Relaxed structures from a DFT study of a free-standing (111) film of 5 cation layers cut from polar orthorhombic (Pca21) HfO2; polar axis c, with 4 H2O taken up on each face per 45 Å² cell

They can include metastable forms, forms that only their symmetry keeps from distorting, and reference structures, such as a clean host or a free molecule. Many lattices were held, and may come from another functional. Learned potentials proposed many of the starting structures, and made any amorphous part.

A film (16 H, 20 Hf and 48 O atoms), relaxed in r2SCAN+rVV10:
84
Lattice="7.1084 0 0 3.5377 6.319 0 0 0 33.2" pbc="T T F"
H 3.734 5.019 6.997
H 6.275 2.05 7.379
H 4.794 2.57 7.478
H 2.324 3.3 7.513
O 5.376 1.793 7.617
O 3.757 4.259 7.588
H 7.866 3.48 7.706
H 5.723 4.319 7.733
O 8.603 2.825 7.783
O 6.577 4.662 8.038
H 8.464 5.845 7.969
H 5.28 6.096 8.253
O 1.044 0.162 8.814
O 8.744 5.77 8.889
O 3.621 2.556 9.388
Hf 3.488 4.716 9.678
Hf 1.82 1.775 9.914
O 6.914 2.495 9.876
Hf 5.228 1.386 9.992
Hf 7.116 4.589 10.076
O 3.373 0.279 10.557
O 8.969 3.806 10.624
O 5.153 4.437 10.702
O 6.474 0.011 10.976
O 1.582 1.502 11.898
O 4.718 2.003 11.869
O 7.165 4.558 12.224
Hf 3.447 0.471 12.738
Hf 5.339 3.695 12.852
O 3.369 4.438 12.857
Hf 7.096 0.245 12.974
Hf 8.771 3.373 12.959
O 6.908 2.268 13.527
O 5.382 5.76 13.543
O 5.149 0.048 13.677
O 2.902 2.026 13.991
O 8.207 4.002 14.813
O 5.11 3.472 14.867
O 7.169 0.22 15.157
Hf 6.981 2.445 15.685
O 3.359 0.103 15.798
Hf 8.882 5.676 15.811
Hf 5.188 5.35 15.909
Hf 3.544 2.238 15.974
O 5.389 1.411 16.513
O 3.319 4.253 16.489
O 1.575 2.036 16.636
O 6.434 4.007 16.948
O 8.658 5.467 17.838
O 4.607 5.982 17.765
O 3.604 2.216 18.123
Hf 1.761 1.348 18.746
Hf 3.403 4.435 18.674
O 6.886 2.077 18.757
Hf 5.179 1.021 18.879
Hf 7.078 4.204 18.916
O 8.907 3.384 19.431
O 6.824 6.23 19.374
O 5.118 3.999 19.612
O 9.952 6.003 19.946
O 4.537 1.635 20.733
O 1.566 1.118 20.785
O 7.19 4.269 21.093
Hf 3.344 0.056 21.516
Hf 5.283 3.343 21.734
O 3.235 4.056 21.716
Hf 8.658 2.945 21.881
Hf 10.574 6.234 21.902
O 6.765 1.954 22.215
O 5.285 5.379 22.285
O 8.597 6.081 22.677
O 2.732 1.481 22.969
H 8.49 5.279 23.286
H 3.444 1.923 23.487
O 4.771 3.035 23.749
O 8.363 3.772 23.705
H 4.218 3.753 24.083
H 1.239 0.066 24.201
O 3.816 6.263 24.164
H 7.819 3.353 24.388
H 6.996 0.738 24.636
H 5.809 2.511 24.717
O 6.571 2.154 25.299
H 6.248 2.153 26.203

A film (16 H, 20 Hf and 48 O atoms), relaxed in r2SCAN+rVV10:
84
Lattice="7.1084 0 0 3.5377 6.319 0 0 0 33.3" pbc="T T F"
H 3.362 5.016 7.006
H 4.62 2.213 7.542
H 2.31 3.236 7.623
O 3.488 4.308 7.643
H 7.843 3.182 7.67
O 5.523 1.957 7.789
O 1.526 2.634 7.839
H 5.818 4.893 7.762
H 5.943 2.872 7.882
H 8.435 5.78 8.038
H 0.691 0.511 8.052
O 6.532 4.357 8.125
O 1.033 0.145 8.876
O 8.679 5.803 8.969
O 3.611 2.56 9.459
Hf 3.45 4.712 9.734
Hf 1.825 1.758 10.011
O 6.917 2.485 10.038
Hf 5.222 1.4 10.078
Hf 7.087 4.583 10.157
O 3.34 0.276 10.641
O 8.95 3.796 10.678
O 5.118 4.466 10.774
O 9.96 6.308 11.065
O 1.562 1.492 11.992
O 4.674 2.011 11.95
O 7.143 4.552 12.299
Hf 3.42 0.466 12.824
Hf 5.311 3.694 12.934
O 3.338 4.43 12.946
Hf 8.742 3.364 13.046
Hf 7.067 0.236 13.054
O 6.877 2.261 13.606
O 5.356 5.751 13.625
O 5.121 0.047 13.763
O 2.871 2.018 14.081
O 5.082 3.465 14.948
O 8.176 3.995 14.895
O 7.143 0.212 15.239
Hf 6.951 2.435 15.766
O 3.331 0.093 15.885
Hf 8.855 5.67 15.895
Hf 5.16 5.342 15.994
Hf 3.515 2.23 16.059
O 5.361 1.403 16.594
O 3.29 4.245 16.573
O 1.545 2.029 16.72
O 6.403 3.996 17.032
O 4.577 5.972 17.85
O 8.628 5.46 17.921
O 3.574 2.206 18.207
Hf 1.731 1.339 18.831
O 6.855 2.067 18.844
Hf 3.373 4.426 18.76
Hf 5.148 1.012 18.965
Hf 7.047 4.195 19.001
O 8.876 3.375 19.515
O 6.794 6.22 19.46
O 5.087 3.989 19.697
O 9.922 5.993 20.032
O 4.506 1.624 20.82
O 1.536 1.109 20.87
O 7.159 4.259 21.179
Hf 3.313 0.046 21.602
Hf 5.252 3.333 21.82
O 3.203 4.046 21.802
Hf 8.626 2.935 21.968
Hf 10.542 6.224 21.989
O 6.734 1.943 22.302
O 5.253 5.369 22.371
O 8.566 6.071 22.764
O 2.7 1.471 23.056
H 8.458 5.27 23.373
H 3.414 1.913 23.573
O 4.741 3.024 23.835
O 8.331 3.763 23.791
H 4.188 3.743 24.168
H 1.207 0.057 24.29
O 3.784 6.253 24.254
H 7.791 3.344 24.477
H 6.965 0.728 24.726
H 5.781 2.502 24.807
O 6.542 2.147 25.391
H 6.217 2.146 26.294

A film (16 H, 20 Hf and 48 O atoms), relaxed in r2SCAN+rVV10:
84
Lattice="7.1084 0 0 3.5377 6.319 0 0 0 33.1" pbc="T T F"
H 4.062 4.264 7
H 4.66 1.88 7.268
H 7.799 3.147 7.525
H 2.254 3.339 7.464
O 3.261 4.543 7.45
H 6.11 5.084 7.504
O 5.576 1.846 7.573
H 5.837 2.819 7.639
O 1.525 2.661 7.674
H 8.746 5.723 7.831
H 0.656 0.39 7.871
O 6.39 4.286 7.963
O 1.054 0.145 8.715
O 8.621 5.79 8.785
O 3.645 2.573 9.238
Hf 3.459 4.725 9.571
Hf 1.845 1.771 9.808
O 6.912 2.49 9.838
Hf 5.226 1.386 9.895
Hf 7.079 4.577 9.969
O 3.346 0.281 10.449
O 8.957 3.793 10.492
O 5.116 4.478 10.622
O 9.957 6.31 10.892
O 1.563 1.492 11.794
O 4.67 2.016 11.757
O 7.152 4.555 12.106
Hf 3.424 0.468 12.633
Hf 5.316 3.695 12.747
O 3.34 4.433 12.769
Hf 7.076 0.238 12.874
Hf 8.747 3.362 12.856
O 6.88 2.264 13.416
O 5.365 5.75 13.444
O 5.124 0.057 13.577
O 2.869 2.015 13.892
O 8.176 3.999 14.703
O 5.084 3.464 14.762
O 7.148 0.216 15.052
Hf 6.955 2.439 15.579
O 3.335 0.097 15.703
Hf 8.858 5.671 15.706
Hf 5.164 5.342 15.806
Hf 3.52 2.231 15.87
O 5.366 1.404 16.409
O 3.294 4.248 16.382
O 1.549 2.035 16.532
O 6.406 3.999 16.844
O 8.632 5.46 17.732
O 4.58 5.976 17.66
O 3.579 2.211 18.017
Hf 1.735 1.342 18.641
Hf 3.377 4.429 18.57
O 6.86 2.071 18.655
Hf 5.153 1.014 18.774
Hf 7.052 4.198 18.812
O 8.881 3.378 19.328
O 6.798 6.224 19.268
O 5.092 3.994 19.507
O 9.925 5.996 19.842
O 4.51 1.629 20.627
O 1.54 1.111 20.679
O 7.164 4.264 20.988
Hf 3.318 0.05 21.41
Hf 5.257 3.337 21.629
O 3.209 4.051 21.611
Hf 8.632 2.939 21.776
Hf 10.548 6.228 21.798
O 6.739 1.948 22.11
O 5.259 5.373 22.181
O 8.571 6.075 22.572
O 2.706 1.475 22.864
H 8.463 5.274 23.18
H 3.418 1.917 23.382
O 4.744 3.028 23.644
O 8.337 3.767 23.599
H 4.192 3.747 23.978
H 1.213 0.062 24.097
O 3.79 6.26 24.061
H 7.796 3.348 24.283
H 6.971 0.735 24.532
H 5.785 2.507 24.613
O 6.547 2.153 25.196
H 6.224 2.151 26.1
